Relaxed structures from a DFT study of Cr on Ti's site at the stacking fault on (001) in TiSi2 (Fddd)

They can include metastable forms and reference structures, such as a clean host or a free molecule. Learned potentials proposed many of the starting structures, and made any amorphous part.

A guest at one site (CrSi72Ti35, net moment 0.3 μB), relaxed in r2SCAN:
108
Lattice="7.1151 4.1322 0 -7.1573 4.1322 0 -1.1788 -2.0661 25.6527" pbc="T T T"
Si 1.159 0.669 1.025
Ti -1.198 2.067 1.016
Ti 3.555 2.073 1.005
Si -3.558 3.462 1.026
Si 1.202 3.456 1.008
Si 5.959 3.453 1.007
Si -1.244 4.809 1.007
Si 3.514 4.807 1.009
Ti 1.164 6.191 1.006
Si 0.017 1.392 3.149
Si -2.417 2.738 3.149
Si 2.339 2.734 3.147
Ti -4.781 4.129 3.149
Ti -0.022 4.128 3.138
Ti 4.734 4.13 3.138
Si -2.386 5.522 3.142
Si 2.375 5.525 3.148
Si -0.057 6.87 3.142
Ti 0.001 -0.003 5.277
Si -2.361 1.385 5.277
Si 2.398 1.387 5.277
Si -4.798 2.738 5.277
Si -0.04 2.741 5.276
Si 4.717 2.74 5.274
Ti -2.399 4.132 5.278
Ti 2.359 4.131 5.28
Si -0.002 5.517 5.274
Si -1.23 0.67 7.415
Ti -3.581 2.061 7.398
Ti 1.178 2.062 7.397
Si -5.927 3.456 7.415
Si -1.17 3.455 7.415
Si 3.589 3.455 7.414
Si -3.631 4.801 7.416
Si 1.125 4.802 7.414
Ti -1.223 6.194 7.398
Si 1.152 0.687 9.556
Ti -1.198 2.063 9.568
Ti 3.56 2.063 9.567
Si -3.549 3.435 9.556
Si 1.208 3.435 9.556
Si 5.966 3.435 9.556
Si -1.247 4.819 9.557
Si 3.51 4.819 9.557
Ti 1.16 6.196 9.567
Si 0.018 1.328 11.712
Si -2.415 2.801 11.71
Si 2.343 2.799 11.709
Ti -4.778 4.128 11.687
Ti -0.019 4.128 11.687
Ti 4.738 4.128 11.686
Si -2.382 5.461 11.712
Si 2.375 5.461 11.713
Si -0.056 6.932 11.711
Si -1.215 0.737 13.864
Ti -3.582 2.071 13.893
Ti 1.177 2.07 13.889
Si -5.944 3.398 13.868
Si -1.184 3.396 13.866
Si 3.569 3.399 13.866
Si -3.62 4.871 13.864
Si 1.14 4.871 13.866
Ti -1.222 6.202 13.891
Ti -0.003 0.004 16.013
Si -2.351 1.378 16.017
Si 2.408 1.376 16.018
Si -4.809 2.765 16.024
Si -0.054 2.765 16.019
Si 4.706 2.764 16.018
Ti -2.403 4.135 16.001
Ti 2.355 4.134 16.013
Si 0.005 5.509 16.023
Si -2.437 2.745 18.145
Si -2.362 5.526 18.144
Ti -2.377 0.005 18.175
Si -4.728 1.401 18.165
Si 0.033 1.402 18.163
Si -7.187 2.738 18.165
Si 2.324 2.738 18.163
Ti -4.782 4.145 18.186
Ti -0.015 4.129 18.186
Si -1.145 -0.66 20.286
Si -3.611 0.667 20.286
Si 1.149 0.697 20.344
Ti -5.959 2.068 20.311
Ti -1.215 2.063 20.283
Ti 3.57 2.072 20.283
Si 1.209 3.442 20.344
Si -3.567 3.46 20.285
Si -1.232 4.812 20.285
Si -1.172 0.702 22.413
Ti -3.576 2.071 22.417
Cr 1.182 2.07 22.419
Si 3.531 3.434 22.413
Si -5.936 3.475 22.427
Si -1.167 3.454 22.4
Si -3.631 4.816 22.4
Si 1.139 4.793 22.427
Ti -1.217 6.201 22.417
Ti -0.012 -0.011 24.543
Si -2.343 1.397 24.545
Si 2.388 1.41 24.488
Si -4.794 2.748 24.546
Si -0.03 2.724 24.488
Si 4.701 2.737 24.545
Ti -2.401 4.131 24.517
Ti 2.367 4.141 24.543
Si -0.005 5.517 24.547

A guest at one site (CrSi72Ti35, net moment 0.2 μB), relaxed in r2SCAN:
108
Lattice="7.1151 4.1322 0 -7.1573 4.1322 0 -1.1788 -2.0661 25.6527" pbc="T T T"
Si 1.16 0.673 1.022
Ti -1.198 2.067 1.025
Ti 3.559 2.067 1.024
Si -3.56 3.457 1.022
Si 1.199 3.457 1.022
Si 5.956 3.457 1.022
Si -1.24 4.806 1.022
Si 3.517 4.806 1.021
Ti 1.159 6.199 1.023
Si 0.018 1.39 3.159
Si -2.418 2.739 3.159
Si 2.34 2.739 3.158
Ti -4.78 4.13 3.156
Ti -0.023 4.129 3.156
Ti 4.735 4.13 3.155
Si -2.382 5.523 3.159
Si 2.375 5.523 3.158
Si -0.059 6.871 3.158
Ti 0.001 -0.001 5.293
Si -2.359 1.387 5.29
Si 2.397 1.387 5.292
Si -4.798 2.739 5.29
Si -0.039 2.739 5.292
Si 4.716 2.739 5.29
Ti -2.398 4.132 5.293
Ti 2.36 4.131 5.292
Si -0.001 5.519 5.289
Si -1.232 0.674 7.431
Ti -3.581 2.058 7.412
Ti 1.178 2.062 7.418
Si -5.924 3.455 7.428
Si -1.167 3.456 7.431
Si 3.591 3.452 7.431
Si -3.632 4.803 7.432
Si 1.127 4.804 7.428
Ti -1.22 6.198 7.411
Si 1.148 0.68 9.575
Ti -1.184 2.065 9.591
Ti 3.549 2.063 9.592
Si -3.54 3.433 9.562
Si 1.215 3.444 9.573
Si 5.964 3.442 9.572
Si -1.255 4.824 9.562
Si 3.515 4.814 9.573
Ti 1.162 6.196 9.58
Si -2.406 2.783 11.709
Ti -4.77 4.11 11.689
Ti -0.025 4.145 11.688
Ti 4.739 4.127 11.707
Si 2.369 5.442 11.716
Si -2.389 5.477 11.711
Si -0.049 6.951 11.713
Si 0.047 1.333 11.772
Si 2.314 2.795 11.77
Si -1.168 3.394 13.849
Si -3.635 4.875 13.846
Si -1.199 0.745 13.867
Ti -3.581 2.072 13.884
Cr 1.176 2.073 13.887
Si 3.551 3.393 13.869
Si -5.948 3.457 13.863
Si 1.143 4.812 13.86
Ti -1.222 6.203 13.883
Ti -0.014 -0.009 15.997
Si -2.335 1.394 16.01
Si 2.392 1.399 15.95
Si -0.04 2.741 15.952
Si 4.687 2.747 16.011
Si -4.811 2.768 16.004
Ti -2.405 4.134 15.971
Ti 2.364 4.145 15.996
Si 0.006 5.506 16.003
Si -4.726 1.403 18.147
Si 0.033 1.393 18.135
Si -7.191 2.736 18.147
Si -2.434 2.748 18.132
Si 2.323 2.745 18.135
Ti -4.783 4.144 18.143
Ti -0.014 4.129 18.143
Si -2.367 5.522 18.132
Ti -2.378 0.004 18.156
Si -1.16 -0.672 20.276
Si -3.598 0.679 20.276
Si 1.158 0.675 20.275
Ti -5.959 2.067 20.275
Ti -1.202 2.066 20.267
Ti 3.556 2.067 20.267
Si -3.563 3.46 20.269
Si 1.199 3.462 20.275
Si -1.238 4.809 20.269
Si -1.217 0.677 22.405
Ti -3.577 2.07 22.407
Ti 1.18 2.068 22.41
Si -5.94 3.46 22.406
Si -1.182 3.458 22.404
Si 3.575 3.458 22.405
Si -3.618 4.809 22.404
Si 1.139 4.806 22.406
Ti -1.22 6.199 22.406
Ti -0.001 0 24.539
Si -2.36 1.392 24.542
Si 2.398 1.392 24.541
Si -4.798 2.74 24.542
Si -0.041 2.741 24.541
Si 4.718 2.741 24.541
Ti -2.401 4.131 24.539
Ti 2.356 4.131 24.539
Si -0.003 5.526 24.542

A guest at one site (CrSi72Ti35, net moment 0.3 μB), relaxed in r2SCAN:
108
Lattice="7.1151 4.1322 0 -7.1573 4.1322 0 -1.1788 -2.0661 25.6527" pbc="T T T"
Si 1.16 0.674 1.017
Ti -1.198 2.067 1.021
Ti 3.559 2.067 1.02
Si -3.558 3.457 1.019
Si 1.198 3.457 1.017
Si 5.955 3.457 1.018
Si -1.241 4.807 1.018
Si 3.518 4.807 1.018
Ti 1.159 6.199 1.021
Ti -0.022 4.13 3.15
Si 0.018 1.39 3.154
Si -2.418 2.739 3.154
Si 2.34 2.738 3.154
Ti -4.78 4.129 3.151
Ti 4.735 4.13 3.151
Si -2.383 5.522 3.154
Si 2.375 5.522 3.155
Si -0.059 6.872 3.155
Ti 0.001 0 5.288
Si -2.36 1.387 5.288
Si 2.398 1.387 5.285
Si -4.797 2.74 5.287
Si -0.042 2.74 5.285
Si 4.717 2.739 5.286
Ti -2.399 4.131 5.288
Ti 2.358 4.131 5.288
Si -0.003 5.519 5.285
Si -1.232 0.671 7.427
Ti -3.581 2.062 7.411
Ti 1.178 2.063 7.406
Si -5.927 3.456 7.427
Si -1.168 3.455 7.426
Si 3.589 3.457 7.424
Si -3.632 4.801 7.424
Si 1.126 4.803 7.425
Ti -1.223 6.194 7.408
Si 1.151 0.688 9.566
Ti -1.196 2.063 9.583
Ti 3.56 2.064 9.574
Si -3.553 3.438 9.571
Si 1.208 3.434 9.564
Si 5.967 3.436 9.566
Si -1.247 4.821 9.565
Si 3.515 4.818 9.572
Ti 1.159 6.197 9.581
Si 0.02 1.323 11.724
Si -2.42 2.797 11.723
Si 2.348 2.804 11.707
Ti -4.787 4.131 11.706
Ti -0.02 4.129 11.693
Ti 4.748 4.127 11.707
Si -2.387 5.458 11.71
Si 2.381 5.465 11.725
Si -0.058 6.939 11.721
Si -1.19 0.734 13.919
Ti -3.581 2.071 13.911
Ti 1.183 2.086 13.887
Si -5.97 3.403 13.92
Si -1.191 3.374 13.858
Si 3.579 3.396 13.868
Si -3.626 4.873 13.866
Si 1.144 4.894 13.856
Ti -1.229 6.188 13.887
Cr -0.005 0.001 16.007
Si 2.345 1.348 16.01
Si -2.338 1.369 16.022
Si -0.052 2.748 16
Si -4.823 2.771 16.023
Si 4.765 2.793 16.011
Ti -2.405 4.133 16.001
Ti 2.354 4.135 16.002
Si 0.004 5.525 16
Si -4.738 1.396 18.148
Si 0.042 1.376 18.086
Si -2.419 2.742 18.148
Si 2.317 2.73 18.146
Si -7.199 2.761 18.086
Ti -0.019 4.137 18.143
Si -2.36 5.54 18.146
Ti -2.391 0 18.164
Ti -4.762 4.14 18.164
Si -1.158 -0.669 20.27
Si -3.604 0.682 20.287
Si 1.158 0.675 20.27
Ti -5.963 2.074 20.26
Ti -1.195 2.058 20.26
Ti 3.556 2.067 20.272
Si -3.553 3.455 20.287
Si 1.197 3.462 20.269
Si -1.238 4.808 20.268
Si -1.221 0.677 22.404
Ti -3.577 2.069 22.414
Ti 1.181 2.067 22.402
Si -5.934 3.458 22.404
Si -1.181 3.457 22.398
Si 3.577 3.458 22.405
Si -3.619 4.808 22.405
Si 1.14 4.81 22.398
Ti -1.219 6.201 22.403
Ti -0.001 -0.001 24.537
Si -2.357 1.391 24.54
Si 2.396 1.393 24.539
Si -4.799 2.742 24.54
Si -0.038 2.74 24.537
Si 4.719 2.741 24.539
Ti -2.4 4.13 24.534
Ti 2.356 4.133 24.535
Si -0.002 5.525 24.538

A guest at one site (CrSi72Ti35, net moment 0.3 μB), relaxed in r2SCAN:
108
Lattice="7.1151 4.1322 0 -7.1573 4.1322 0 -1.1788 -2.0661 25.6527" pbc="T T T"
Si 1.161 0.676 1.015
Ti -1.199 2.068 1.017
Ti 3.559 2.066 1.019
Si -3.559 3.459 1.016
Si 1.198 3.456 1.014
Si 5.955 3.455 1.016
Si -1.24 4.807 1.014
Si 3.517 4.804 1.016
Ti 1.159 6.197 1.016
Ti -4.78 4.13 3.147
Ti -0.023 4.129 3.148
Ti 4.734 4.129 3.147
Si 0.017 1.389 3.152
Si -2.418 2.738 3.152
Si 2.34 2.739 3.15
Si -2.383 5.522 3.151
Si 2.375 5.523 3.152
Si -0.058 6.872 3.151
Ti 0 -0.001 5.286
Si -2.36 1.387 5.282
Si 2.398 1.386 5.283
Si -4.798 2.739 5.282
Si -0.041 2.739 5.283
Si 4.716 2.739 5.281
Ti -2.399 4.131 5.284
Ti 2.358 4.131 5.283
Si -0.003 5.518 5.282
Si -1.232 0.671 7.423
Ti -3.581 2.062 7.406
Ti 1.177 2.061 7.405
Si -5.926 3.456 7.422
Si -1.169 3.456 7.421
Si 3.588 3.456 7.42
Si -3.632 4.802 7.421
Si 1.127 4.802 7.421
Ti -1.223 6.195 7.403
Si 1.154 0.687 9.565
Ti -1.197 2.064 9.574
Ti 3.56 2.065 9.574
Si -3.55 3.438 9.565
Si 1.209 3.436 9.562
Si 5.967 3.437 9.563
Si -1.25 4.82 9.563
Si 3.511 4.82 9.564
Ti 1.162 6.195 9.574
Si 0.02 1.328 11.719
Si -2.416 2.801 11.717
Si 2.339 2.8 11.718
Ti -4.777 4.128 11.699
Ti -0.017 4.133 11.692
Ti 4.736 4.125 11.693
Si -2.381 5.462 11.717
Si 2.379 5.462 11.72
Si -0.057 6.933 11.715
Si -1.223 0.746 13.86
Ti -3.584 2.083 13.903
Ti 1.18 2.059 13.904
Si -5.947 3.39 13.877
Si -1.179 3.391 13.861
Si 3.564 3.399 13.875
Si -3.614 4.88 13.875
Si 1.148 4.871 13.871
Ti -1.223 6.203 13.892
Ti -0.02 -0.001 16.003
Si -2.364 1.379 16.011
Si 4.692 2.747 16.013
Si -0.04 2.763 16.012
Ti -2.387 4.138 16.002
Ti 2.354 4.135 16.027
Si 0.019 5.527 16.012
Si 2.416 1.355 16.067
Si -4.82 2.786 16.067
Si 0.046 1.387 18.135
Si -7.143 2.771 18.15
Si -2.445 2.753 18.135
Si -2.415 5.499 18.149
Ti -2.378 0.006 18.166
Si -4.73 1.414 18.16
Si 2.331 2.724 18.16
Cr -4.776 4.137 18.17
Ti -0.017 4.136 18.166
Si 1.169 0.66 20.226
Si -3.569 3.477 20.226
Si -1.143 -0.669 20.284
Si -3.595 0.688 20.284
Ti -5.969 2.056 20.282
Ti -1.202 2.066 20.255
Ti 3.566 2.076 20.282
Si 1.196 3.45 20.284
Si -1.257 4.807 20.284
Si -1.221 0.679 22.397
Ti -3.582 2.076 22.397
Ti 1.186 2.06 22.398
Si -5.934 3.458 22.398
Si -1.177 3.456 22.397
Si 3.578 3.465 22.417
Si -3.622 4.808 22.399
Si 1.138 4.801 22.416
Ti -1.219 6.201 22.408
Ti 0 -0.002 24.529
Si -2.362 1.392 24.533
Si 2.399 1.395 24.539
Si -4.799 2.737 24.538
Si -0.037 2.74 24.532
Si 4.718 2.74 24.539
Ti -2.401 4.132 24.53
Ti 2.356 4.131 24.541
Si -0.002 5.526 24.54

A guest at one site (CrSi72Ti35, net moment 0.3 μB), relaxed in r2SCAN:
108
Lattice="7.1151 4.1322 0 -7.1573 4.1322 0 -1.1788 -2.0661 25.6527" pbc="T T T"
Si 1.15 0.691 0.963
Ti -1.212 2.061 1.024
Ti 3.572 2.071 1.024
Si 1.208 3.439 0.963
Si -3.568 3.457 1.022
Si 5.968 3.469 1.021
Si -1.232 4.806 1.022
Si 3.504 4.793 1.02
Ti 1.16 6.199 0.998
Si 0.018 1.393 3.142
Si 2.339 2.735 3.141
Ti -4.784 4.137 3.131
Ti -0.019 4.121 3.132
Ti 4.735 4.129 3.142
Si 2.374 5.526 3.14
Si -0.058 6.867 3.139
Si -2.423 2.741 3.159
Si -2.377 5.52 3.158
Ti 0.001 -0.001 5.272
Si -2.359 1.385 5.276
Si 2.402 1.385 5.274
Si -4.797 2.742 5.27
Si -0.044 2.74 5.275
Si 4.715 2.74 5.276
Ti -2.398 4.131 5.283
Ti 2.359 4.13 5.271
Si -0.002 5.515 5.269
Si -1.23 0.67 7.413
Ti -3.581 2.063 7.393
Ti 1.178 2.061 7.395
Si -5.926 3.456 7.411
Si -1.166 3.455 7.413
Si 3.587 3.456 7.412
Si -3.633 4.803 7.414
Si 1.128 4.801 7.41
Ti -1.221 6.193 7.392
Si 1.153 0.688 9.554
Ti -1.197 2.063 9.564
Ti 3.56 2.064 9.564
Si -3.549 3.435 9.554
Si 1.209 3.435 9.552
Si 5.966 3.434 9.553
Si -1.248 4.82 9.553
Si 3.511 4.82 9.554
Ti 1.161 6.195 9.564
Si 0.018 1.329 11.709
Si -2.414 2.8 11.707
Si 2.343 2.8 11.707
Ti -4.776 4.128 11.683
Ti -0.02 4.129 11.682
Ti 4.738 4.128 11.684
Si -2.382 5.46 11.71
Si 2.376 5.461 11.71
Si -0.056 6.933 11.707
Si -1.219 0.739 13.862
Ti -3.58 2.07 13.887
Ti 1.177 2.07 13.888
Si -5.942 3.399 13.865
Si -1.186 3.398 13.862
Si 3.571 3.398 13.864
Si -3.617 4.87 13.862
Si 1.14 4.869 13.861
Ti -1.223 6.204 13.888
Ti -0.003 0.003 16.005
Si -2.352 1.378 16.019
Si 2.404 1.376 16.017
Si -4.809 2.764 16.019
Si -0.052 2.761 16.016
Si 4.707 2.765 16.017
Ti -2.402 4.134 16.007
Ti 2.354 4.136 16.008
Si 0.005 5.513 16.015
Ti -2.377 0.004 18.181
Si -4.729 1.397 18.163
Si 0.034 1.401 18.157
Si -7.191 2.74 18.156
Si -2.429 2.742 18.163
Si 2.325 2.74 18.155
Ti -4.779 4.137 18.181
Ti -0.02 4.137 18.169
Si -2.368 5.53 18.155
Si -1.156 -0.675 20.299
Si -3.602 0.684 20.302
Si 1.156 0.682 20.299
Ti -5.964 2.075 20.302
Ti -1.196 2.06 20.303
Ti 3.556 2.067 20.291
Si -3.555 3.456 20.301
Si 1.2 3.465 20.282
Si -1.242 4.806 20.281
Ti -3.576 2.069 22.445
Ti 1.192 2.079 22.417
Si -1.186 3.452 22.413
Si 3.594 3.464 22.414
Si -3.635 4.804 22.414
Si 1.144 4.816 22.413
Ti -1.23 6.192 22.417
Si -1.208 0.659 22.472
Si -5.948 3.477 22.472
Cr -0.002 -0.002 24.544
Si 2.353 1.366 24.546
Si -0.041 2.726 24.532
Si 4.762 2.767 24.546
Ti -2.401 4.13 24.543
Ti 2.355 4.132 24.543
Si -0.001 5.54 24.533
Si -2.345 1.384 24.56
Si -4.813 2.748 24.56
